Relaxed crystal structures

Bi2ZnTiO6 (Cm), relaxed in HSE06+D3:
{"group": "Cm", "cell": {"a": 5.366, "b": 5.316, "c": 9.356, "beta": 90.87}, "sites": [["Bi", "2a", 0, 0, 0], ["Bi", "2a", 0.0701, 0, 0.5332], ["Zn", "2a", 0.4975, 0, 0.7971], ["Ti", "2a", 0.4987, 0, 0.3114], ["O", "2a", 0.4567, 0, 0.5897], ["O", "2a", 0.4993, 0, 0.1316], ["O", "4b", 0.2305, 0.241, 0.3684], ["O", "4b", 0.2455, 0.2496, 0.8758]]}

Bi2ZnTiO6 (P4mm), relaxed in HSE06+D3:
{"group": "P4mm", "cell": {"a": 3.725, "c": 9.434}, "sites": [["Bi", "1a", 0, 0, 0], ["Bi", "1a", 0, 0, 0.5314], ["Zn", "1b", 0.5, 0.5, 0.7913], ["Ti", "1b", 0.5, 0.5, 0.3158], ["O", "1b", 0.5, 0.5, 0.587], ["O", "1b", 0.5, 0.5, 0.1376], ["O", "2c", 0.5, 0, 0.3763], ["O", "2c", 0.5, 0, 0.876]]}

Bi2ZnTiO6 (P4mm), relaxed in HSE06+D3:
{"group": "P4mm", "cell": {"a": 3.679, "c": 9.76}, "sites": [["Bi", "1a", 0, 0, 0.141], ["Bi", "1b", 0.5, 0.5, 0.875], ["Zn", "1b", 0.5, 0.5, 0.4112], ["Ti", "1a", 0, 0, 0.5783], ["O", "1b", 0.5, 0.5, 0.2221], ["O", "1a", 0, 0, 0.7527], ["O", "2c", 0.5, 0, -0.002], ["O", "2c", 0.5, 0, 0.5148]]}

Bi2ZnTiO6 (Amm2), relaxed in HSE06+D3:
{"group": "Amm2", "cell": {"a": 7.507, "b": 5.74, "c": 6.062}, "sites": [["Bi", "4c", 0.2293, 0, 0.6], ["Zn", "2a", 0, 0, 0.0265], ["Ti", "2b", 0.5, 0, 0.0342], ["O", "4c", 0.2596, 0, 0.9449], ["O", "4d", 0, 0.2799, 0.2022], ["O", "4e", 0.5, 0.2517, 0.2106]]}

Bi2ZnTiO6 (Amm2), relaxed in HSE06+D3:
{"group": "Amm2", "cell": {"a": 3.717, "b": 3.832, "c": 20.545}, "sites": [["Bi", "2a", 0, 0, 0.1902], ["Bi", "2a", 0, 0, 0.4434], ["Zn", "2b", 0.5, 0, 0.5965], ["Ti", "2b", 0.5, 0, 0.8382], ["O", "2b", 0.5, 0, 0.5025], ["O", "2b", 0.5, 0, 0.7575], ["O", "2b", 0.5, 0, 0.1341], ["O", "2a", 0, 0, 0.6366], ["O", "2b", 0.5, 0, 0.3615], ["O", "2a", 0, 0, 0.8776]]}

Bi2ZnTiO6 (Pmm2), relaxed in HSE06+D3:
{"group": "Pmm2", "cell": {"a": 7.569, "b": 3.637, "c": 4.786}, "sites": [["Bi", "2f", 0.225, 0.5, 0], ["Zn", "1a", 0, 0, 0.5489], ["Ti", "1c", 0.5, 0, 0.5919], ["O", "1a", 0, 0, 0.1548], ["O", "1c", 0.5, 0, 0.2343], ["O", "1b", 0, 0.5, 0.7189], ["O", "1d", 0.5, 0.5, 0.7297], ["O", "2e", 0.2584, 0, 0.7238]]}

Bi2ZnTiO6 (P4mm), relaxed in HSE06+D3:
{"group": "P4mm", "cell": {"a": 5.205, "c": 4.79}, "sites": [["Bi", "2c", 0.5, 0, 0], ["Zn", "1a", 0, 0, 0.5497], ["Ti", "1b", 0.5, 0.5, 0.5784], ["O", "1a", 0, 0, 0.1588], ["O", "1b", 0.5, 0.5, 0.2118], ["O", "4d", 0.2574, 0.2574, 0.7206]]}

Bi2ZnTiO6 (I4mm), relaxed in HSE06+D3:
{"group": "I4mm", "cell": {"a": 5.244, "c": 9.327}, "sites": [["Bi", "4b", 0, 0.5, 0], ["Zn", "2a", 0, 0, 0.2665], ["Ti", "2a", 0, 0, 0.8006], ["O", "2a", 0, 0, 0.0658], ["O", "2a", 0, 0, 0.6125], ["O", "8c", 0.2502, 0.2502, 0.3578]]}

Bi2ZnTiO6 (Pm), relaxed in HSE06+D3:
{"group": "Pm", "cell": {"a": 3.813, "b": 3.702, "c": 9.442, "beta": 91.3}, "sites": [["Bi", "1a", 0, 0, 0], ["Bi", "1a", 0.0913, 0, 0.5318], ["Zn", "1b", 0.4932, 0.5, 0.7966], ["Ti", "1b", 0.5106, 0.5, 0.3102], ["O", "1b", 0.4238, 0.5, 0.5916], ["O", "1b", 0.5029, 0.5, 0.1321], ["O", "1a", 0.4852, 0, 0.3731], ["O", "1b", 0.9982, 0.5, 0.3656], ["O", "1a", 0.4915, 0, 0.8789], ["O", "1b", 0.9919, 0.5, 0.8739]]}
